Relaxed crystal structures

Rb2TeI2Br4 (I4/m), relaxed in r2SCAN+rVV10:
{"group": "I4/m", "cell": {"a": 7.614, "c": 11.491}, "sites": [["Rb", "4d", 0, 0.5, 0.25], ["Te", "2a", 0, 0, 0], ["I", "4e", 0, 0, 0.2562], ["Br", "8h", 0.1962, 0.2983, 0]]}

Rb2TeI2Cl4 (I4/m), relaxed in r2SCAN+rVV10:
{"group": "I4/m", "cell": {"a": 7.555, "c": 10.849}, "sites": [["Rb", "4d", 0, 0.5, 0.25], ["Te", "2a", 0, 0, 0], ["I", "4e", 0, 0, 0.2711], ["Cl", "8h", 0.1741, 0.2899, 0]]}

Na2TeI2Cl4 (C2/m), relaxed in r2SCAN+rVV10:
{"group": "C2/m", "cell": {"a": 7.129, "b": 11.424, "c": 6.533, "beta": 97.81}, "sites": [["Na", "4h", 0, 0.2864, 0.5], ["Te", "2a", 0, 0, 0], ["I", "4i", 0.7016, 0, 0.2677], ["Cl", "8j", 0.1762, 0.1643, 0.2159]]}

Na2TeCl6 (P-31m), relaxed in r2SCAN+rVV10:
{"group": "P-31m", "cell": {"a": 6.67, "c": 5.982}, "sites": [["Na", "2d", "1/3", "2/3", 0.5], ["Te", "1a", 0, 0, 0], ["Cl", "6k", 0.3185, 0, 0.2374]]}

K2TeI2Cl4 (C2/m), relaxed in r2SCAN+rVV10:
{"group": "C2/m", "cell": {"a": 7.981, "b": 11.348, "c": 6.96, "beta": 100.41}, "sites": [["K", "4h", 0, 0.2727, 0.5], ["Te", "2a", 0, 0, 0], ["I", "4i", 0.7669, 0, 0.2872], ["Cl", "8j", 0.1823, 0.1606, 0.1907]]}

K2TeI2Cl4 (I4/m), relaxed in r2SCAN+rVV10:
{"group": "I4/m", "cell": {"a": 7.4, "c": 10.819}, "sites": [["K", "4d", 0, 0.5, 0.25], ["Te", "2a", 0, 0, 0], ["I", "4e", 0, 0, 0.2716], ["Cl", "8h", 0.1568, 0.3072, 0]]}

Cs2TeI2Cl4 (C2/m), relaxed in r2SCAN+rVV10:
{"group": "C2/m", "cell": {"a": 13.556, "b": 7.6, "c": 6.255, "beta": 88.72}, "sites": [["Cs", "4i", 0.646, 0, 0.253], ["Te", "2a", 0, 0, 0], ["I", "4i", 0.1815, 0, 0.2482], ["Cl", "8j", 0.9236, 0.2446, 0.2319]]}

Rb2TeI2Cl4 (P-1), relaxed in r2SCAN+rVV10:
{"group": "P-1", "cell": {"a": 7.935, "b": 7.402, "c": 6.316, "alpha": 75.66, "beta": 100.3, "gamma": 120.29}, "sites": [["Rb", "2i", 0.2882, 0.6141, 0.2263], ["Te", "1a", 0, 0, 0], ["I", "2i", 0.3879, 0.1681, 0.2409], ["Cl", "2i", 0.8743, 0.1431, 0.225], ["Cl", "2i", 0.8813, 0.6404, 0.2629]]}

K2TeI2Cl4 (C2/m), relaxed in r2SCAN+rVV10:
{"group": "C2/m", "cell": {"a": 12.996, "b": 7.304, "c": 7.646, "beta": 124.73}, "sites": [["K", "4i", 0.2478, 0, 0.7983], ["Te", "2a", 0, 0, 0], ["I", "4i", 0.2666, 0, 0.3529], ["Cl", "8j", 0.0468, 0.2451, 0.8152]]}

Cs2TeI2Cl4 (P-1), relaxed in r2SCAN+rVV10:
{"group": "P-1", "cell": {"a": 7.663, "b": 7.69, "c": 6.481, "alpha": 81.14, "beta": 95.59, "gamma": 119.65}, "sites": [["Cs", "2i", 0.3117, 0.6206, 0.2332], ["Te", "1a", 0, 0, 0], ["I", "2i", 0.3645, 0.1406, 0.268], ["Cl", "2i", 0.8594, 0.16, 0.2026], ["Cl", "2i", 0.8312, 0.6629, 0.2387]]}

Rb2TeI2Cl4 (P-1), relaxed in r2SCAN+rVV10:
{"group": "P-1", "cell": {"a": 7.671, "b": 7.683, "c": 6.321, "alpha": 85.53, "beta": 83.94, "gamma": 122.18}, "sites": [["Rb", "2i", 0.2821, 0.6094, 0.2173], ["Te", "1a", 0, 0, 0], ["I", "2i", 0.7507, 0.1092, 0.2781], ["Cl", "2i", 0.3134, 0.2025, 0.1859], ["Cl", "2i", 0.8583, 0.6585, 0.2568]]}

Rb2TeI2Cl4 (P-1), relaxed in r2SCAN+rVV10:
{"group": "P-1", "cell": {"a": 7.428, "b": 7.68, "c": 6.331, "alpha": 83.91, "beta": 101.17, "gamma": 118.92}, "sites": [["Rb", "2i", 0.3905, 0.6716, 0.2169], ["Te", "1a", 0, 0, 0], ["I", "2i", 0.8927, 0.6431, 0.279], ["Cl", "2i", 0.7967, 0.1103, 0.184], ["Cl", "2i", 0.3418, 0.2018, 0.2572]]}

Rb2TeI2Cl4 (C2/m), relaxed in r2SCAN+rVV10:
{"group": "C2/m", "cell": {"a": 13.732, "b": 7.331, "c": 6.03, "beta": 89.73}, "sites": [["Rb", "4i", 0.6389, 0, 0.2449], ["Te", "2a", 0, 0, 0], ["I", "4i", 0.1873, 0, 0.2389], ["Cl", "8j", 0.9302, 0.2544, 0.2424]]}

Rb2TeI2Cl4 (C2/m), relaxed in r2SCAN:
{"group": "C2/m", "cell": {"a": 13.205, "b": 7.625, "c": 7.955, "beta": 124.89}, "sites": [["Rb", "4i", 0.2528, 0, 0.7909], ["Te", "2a", 0, 0, 0], ["I", "4i", 0.2664, 0, 0.3311], ["Cl", "8j", 0.0373, 0.2369, 0.8126]]}
